Relaxed structures from a DFT study of the aqueous cleavage of the Si-O bond of SiF3-OSiH3 (a cluster model of SiO2) by water (helped by H2PO4⁻); 3 further explicit waters

They can include metastable forms and fragments. Learned potentials proposed many of the starting structures.

The reactants' complex (3 F, 13 H, 9 O, 1 P and 2 Si atoms, charge -1, singlet), relaxed in B3LYP-D4 in a continuum of water:
28
pbc="F F F"
F -1.907 -1.609 1.015
Si -1.232 -0.718 2.136
F -0.072 -1.555 2.824
F -2.353 -0.601 3.266
O -0.798 0.718 1.678
Si -0.284 2.248 1.311
O 3.638 1.228 -0.64
O 2.104 -0.533 -1.947
P 0.729 -0.834 -1.411
O -0.063 0.556 -1.413
O 0.83 -1.272 0.127
O -0.077 -1.899 -2.104
O 2.747 -0.115 1.557
O -2.742 -2.072 -2.117
O -2.712 0.477 -1.185
H -0.396 3.05 2.551
H 1.12 2.207 0.863
H -1.168 2.808 0.27
H 3.061 0.628 -1.188
H 3.215 2.099 -0.69
H -1.058 0.503 -1.307
H 1.563 -0.831 0.653
H 3.425 -0.759 1.811
H 3.167 0.439 0.849
H -1.745 -2.066 -2.094
H -3.008 -2.72 -1.448
H -3.112 1.062 -1.846
H -2.873 -0.443 -1.52

The products' complex (3 F, 13 H, 9 O, 1 P and 2 Si atoms, charge -1, singlet), relaxed in B3LYP-D4 in a continuum of water:
28
pbc="F F F"
F 2.155 -1.082 1.452
Si 0.707 -0.981 2.356
F -0.727 -0.906 3.264
F 1.534 -1.449 3.685
O -1.597 1.02 -1.443
Si -2.133 2.179 -0.392
O -2.211 -1.596 -1.897
O 3.214 0.153 -0.666
P 2.124 1.17 -1.258
O 0.932 0.349 -1.742
O 2.788 2.051 -2.254
O 1.651 2.053 -0.016
O 0.063 -2.165 1.355
O 0.624 0.648 1.989
O 0.243 -2.007 -1.234
H -1.44 3.471 -0.624
H -3.584 2.333 -0.647
H -1.927 1.776 1.022
H 1.252 1.526 0.736
H -2.844 -1.955 -1.257
H 0.616 -1.049 -1.428
H -2.173 -0.623 -1.717
H -0.614 0.845 -1.535
H -0.85 -2.416 1.567
H -0.165 1.096 2.33
H 2.873 -0.379 0.091
H 0.231 -2.112 -0.226
H -0.743 -1.951 -1.511

An intermediate (3 F, 13 H, 9 O, 1 P and 2 Si atoms, charge -1, singlet), relaxed in B3LYP-D4 in a continuum of water:
28
pbc="F F F"
F 1.157 2.738 0.551
Si 0.879 1.714 -0.777
F 0.646 0.729 -2.147
F 1.714 2.755 -1.72
O -0.767 1.846 -0.583
Si -1.689 2.722 0.489
O -1.161 -1.491 1.239
O 3.125 0.835 2.07
P 2.099 0.002 1.409
O 2.589 -1.476 1.233
O 0.757 -0.005 2.236
O 1.705 0.444 -0.051
O 0.823 -1.994 -2.434
O 0.876 -2.995 0.104
O -2.138 -0.543 -1.089
H -1.438 2.3 1.885
H -3.098 2.428 0.136
H -1.436 4.173 0.339
H -1.61 -1.139 0.422
H -1.864 -1.775 1.842
H 1.927 -2.116 0.762
H -0.004 -0.556 1.86
H 0.744 -1.023 -2.329
H 0.031 -2.257 -2.926
H 0.833 -2.682 -0.836
H 0.065 -2.627 0.522
H -1.682 0.326 -1.098
H -3.084 -0.332 -1.107

An intermediate (3 F, 13 H, 9 O, 1 P and 2 Si atoms, charge -1, singlet), relaxed in B3LYP-D4 in a continuum of water:
28
pbc="F F F"
F -1.026 -0.753 2.364
Si -1.019 -1.823 1.038
F -1.153 -2.811 -0.325
F -2.007 -2.821 1.867
O 0.606 -2.032 1.16
Si 1.814 -2.677 0.241
O -1.691 -0.555 0.107
O 0.441 1.433 -2.553
P 0.875 2.045 -1.249
O 2.168 2.981 -1.503
O 1.387 0.854 -0.326
O -0.089 2.924 -0.502
O -1.473 -0.389 -2.377
O 1.031 1.093 2.283
O -2.022 1.798 0.862
H 3.096 -2.187 0.799
H 1.702 -2.262 -1.176
H 1.784 -4.158 0.319
H -1.845 0.424 0.475
H -1.643 -0.538 -0.946
H 0.326 0.431 2.438
H 1.297 0.993 0.664
H -0.761 0.311 -2.491
H -2.273 -0.022 -2.782
H 1.793 0.771 2.789
H 2.857 2.558 -2.043
H -2.867 2.131 0.523
H -1.307 2.281 0.346

An intermediate (3 F, 13 H, 9 O, 1 P and 2 Si atoms, charge -1, singlet), relaxed in B3LYP-D4 in a continuum of water:
28
pbc="F F F"
F -2.574 -1.466 -0.269
Si -1.059 -1.922 -0.86
F 0.466 -2.442 -1.447
F -1.684 -3.372 -1.305
O -1.091 -0.667 -1.965
Si -0.057 -0.264 -3.199
O -0.422 -1.703 0.675
O -0.866 0.524 1.881
P -0.043 1.733 1.3
O -1.044 2.709 0.597
O 0.841 1.168 0.125
O 0.721 2.433 2.367
O 2.607 0.55 3.265
O -2.546 1.568 -1.171
O 2.236 -0.89 0.989
H -0.617 0.964 -3.81
H 1.312 0.019 -2.713
H -0.015 -1.339 -4.218
H 0.557 -1.725 0.733
H -0.754 -0.373 1.411
H -2.118 0.716 -1.423
H 1.433 0.388 0.37
H 2.267 0.138 4.074
H 1.964 1.266 3.053
H -3.401 1.321 -0.788
H -1.654 2.27 -0.098
H 2.468 -0.486 1.867
H 3.073 -1.118 0.558

An intermediate (3 F, 13 H, 9 O, 1 P and 2 Si atoms, charge -1, singlet), relaxed in B3LYP-D4 in a continuum of water:
28
pbc="F F F"
F 0.502 0.978 2.098
Si -0.212 -0.463 2.359
F 0.616 -1.578 3.22
F -0.954 0.114 3.735
O 0.811 -1.079 0.894
Si 1.694 -2.509 0.745
O -1.61 -0.85 1.625
O -0.793 -0.937 -2.568
P -0.317 0.392 -2.077
O 0.829 0.387 -1.074
O -1.564 1.17 -1.49
O 0.26 1.301 -3.268
O 1.618 2.779 0.012
O -0.989 3.482 -0.407
O -1.877 -2.387 -0.556
H 0.841 -3.645 1.149
H 2.052 -2.6 -0.686
H 2.911 -2.44 1.581
H -1.613 -1.4 0.797
H 0.8 -0.434 0.026
H -0.356 1.421 -4.01
H -1.362 2.064 -1.06
H 1.421 1.911 -0.416
H 1.673 2.56 0.955
H -1.435 3.605 0.445
H -0.032 3.346 -0.184
H -1.451 -3.256 -0.51
H -1.466 -1.931 -1.335
